Relaxed crystal structures

FeSiTe3 (R-3), relaxed in r2SCAN+rVV10:
{"group": "R-3", "cell": {"a": 6.861, "c": 20.493}, "sites": [["Fe", "6c", 0, 0, 0.3352], ["Si", "6c", 0, 0, 0.0558], ["Te", "18f", -0.0032, 0.3549, 0.0839]]}

Co2Al2Te5 (P63/mmc), relaxed in r2SCAN+rVV10:
{"group": "P6_3/mmc", "cell": {"a": 4.065, "c": 32.764}, "sites": [["Te", "2c", "1/3", "2/3", 0.25], ["Co", "4e", 0, 0, 0.2099], ["Te", "4f", "1/3", "2/3", 0.8285], ["Al", "4f", "1/3", "2/3", 0.9072], ["Te", "4f", "1/3", "2/3", 0.0546]]}

Zn2Al4Cr6Te15 (P31m), relaxed in r2SCAN+rVV10:
{"group": "P31m", "cell": {"a": 7.175, "c": 16.941}, "sites": [["Te", "3c", 0.6654, 0, 0.5], ["Cr", "3c", 0.331, 0, 0.5969], ["Cr", "3c", 0.3312, 0, 0.4035], ["Te", "1a", 0, 0, 0.6763], ["Te", "2b", "1/3", "2/3", 0.6769], ["Te", "1a", 0, 0, 0.3236], ["Te", "2b", "1/3", "2/3", 0.3229], ["Zn", "1a", 0, 0, 0.8295], ["Al", "2b", "1/3", "2/3", 0.8314], ["Zn", "1a", 0, 0, 0.1702], ["Al", "2b", "1/3", "2/3", 0.1681], ["Te", "3c", 0.6655, 0, 0.8959], ["Te", "3c", 0.3344, 0, 0.1035]]}

Cd2Al4Cr6Te15 (P31m), relaxed in r2SCAN+rVV10:
{"group": "P31m", "cell": {"a": 7.254, "c": 17.138}, "sites": [["Te", "3c", 0.6638, 0, 0.5], ["Cr", "3c", 0.3337, 0, 0.5952], ["Cr", "3c", 0.3339, 0, 0.4052], ["Te", "1a", 0, 0, 0.6684], ["Te", "2b", "1/3", "2/3", 0.6749], ["Te", "1a", 0, 0, 0.3316], ["Te", "2b", "1/3", "2/3", 0.3249], ["Cd", "1a", 0, 0, 0.8296], ["Al", "2b", "1/3", "2/3", 0.8283], ["Cd", "1a", 0, 0, 0.1703], ["Al", "2b", "1/3", "2/3", 0.1713], ["Te", "3c", 0.6461, 0, 0.8959], ["Te", "3c", 0.3537, 0, 0.1036]]}

Mn4Cr6Si2Te15 (P31m), relaxed in r2SCAN+rVV10:
{"group": "P31m", "cell": {"a": 7.176, "c": 17.074}, "sites": [["Te", "3c", 0.6738, 0, 0.5], ["Cr", "3c", 0.3339, 0, 0.5953], ["Cr", "3c", 0.3339, 0, 0.4047], ["Te", "1a", 0, 0, 0.6806], ["Te", "2b", "1/3", "2/3", 0.6727], ["Te", "1a", 0, 0, 0.3191], ["Te", "2b", "1/3", "2/3", 0.327], ["Si", "1a", 0, 0, 0.8331], ["Mn", "2b", "1/3", "2/3", 0.8286], ["Si", "1a", 0, 0, 0.1667], ["Mn", "2b", "1/3", "2/3", 0.171], ["Te", "3c", 0.6812, 0, 0.8959], ["Te", "3c", 0.3187, 0, 0.1037]]}

Zn2Al4Cr3Te12 (C2/m), relaxed in r2SCAN+rVV10:
{"group": "C2/m", "cell": {"a": 7.168, "b": 12.415, "c": 13.861, "beta": 89.96}, "sites": [["Cr", "2a", 0, 0, 0], ["Cr", "4g", 0, 0.3372, 0], ["Te", "4i", 0.3302, 0, 0.1022], ["Te", "8j", 0.3347, 0.3315, 0.1032], ["Zn", "4i", 0.333, 0, 0.2899], ["Al", "8j", 0.3347, 0.3326, 0.2921], ["Te", "4i", 0.6687, 0, 0.3699], ["Te", "8j", 0.6666, 0.3327, 0.3718]]}

Zn2Ga4Cr3Te12 (C2/m), relaxed in r2SCAN+rVV10:
{"group": "C2/m", "cell": {"a": 7.158, "b": 12.384, "c": 13.811, "beta": 89.89}, "sites": [["Cr", "2a", 0, 0, 0], ["Cr", "4g", 0, 0.3372, 0], ["Te", "4i", 0.3298, 0, 0.103], ["Te", "8j", 0.3345, 0.3317, 0.1025], ["Zn", "4i", 0.3335, 0, 0.2916], ["Ga", "8j", 0.3357, 0.3326, 0.2922], ["Te", "4i", 0.6694, 0, 0.3712], ["Te", "8j", 0.6669, 0.3325, 0.3733]]}

Cd2Al4Cr3Te12 (C2/m), relaxed in r2SCAN+rVV10:
{"group": "C2/m", "cell": {"a": 7.278, "b": 12.581, "c": 13.993, "beta": 89.72}, "sites": [["Cr", "2a", 0, 0, 0], ["Cr", "4g", 0, 0.3368, 0], ["Te", "4i", 0.3294, 0, 0.0969], ["Te", "8j", 0.3347, 0.3315, 0.1023], ["Cd", "4i", 0.3368, 0, 0.2956], ["Al", "8j", 0.3375, 0.3327, 0.29], ["Te", "4i", 0.6927, 0, 0.373], ["Te", "8j", 0.6578, 0.3218, 0.3737]]}

Cd2Al4Cr3Te12 (C2/m), relaxed in r2SCAN+rVV10:
{"group": "C2/m", "cell": {"a": 7.256, "b": 12.573, "c": 14.243, "beta": 100.03}, "sites": [["Cr", "2a", 0, 0, 0], ["Cr", "4g", 0, 0.3371, 0], ["Te", "4i", 0.7034, 0, 0.0967], ["Te", "8j", 0.7002, 0.3307, 0.1026], ["Cd", "4i", 0.7672, 0, 0.2952], ["Al", "8j", 0.7642, 0.3326, 0.29], ["Te", "4i", 0.1503, 0, 0.3738], ["Te", "8j", 0.1147, 0.3224, 0.3737]]}

Cd2Al4Cr3Te12 (P-3m1), relaxed in r2SCAN+rVV10:
{"group": "P-3m1", "cell": {"a": 8.238, "c": 20.113}, "sites": [["Al", "1a", 0, 0, 0], ["Al", "2d", "1/3", "2/3", 0.6672], ["Al", "3f", 0.5, 0, 0.5], ["Cr", "6i", 0.1689, 0.8311, 0.8357], ["Cd", "2c", 0, 0, 0.3693], ["Al", "2d", "1/3", "2/3", 0.0417], ["Cd", "2d", "1/3", "2/3", 0.2873], ["Te", "2c", 0, 0, 0.2312], ["Te", "2d", "1/3", "2/3", 0.9116], ["Te", "2d", "1/3", "2/3", 0.4267], ["Te", "6i", 0.1566, 0.8434, 0.0865], ["Te", "6i", 0.8183, 0.1817, 0.4198], ["Te", "6i", 0.4819, 0.5181, 0.757]]}
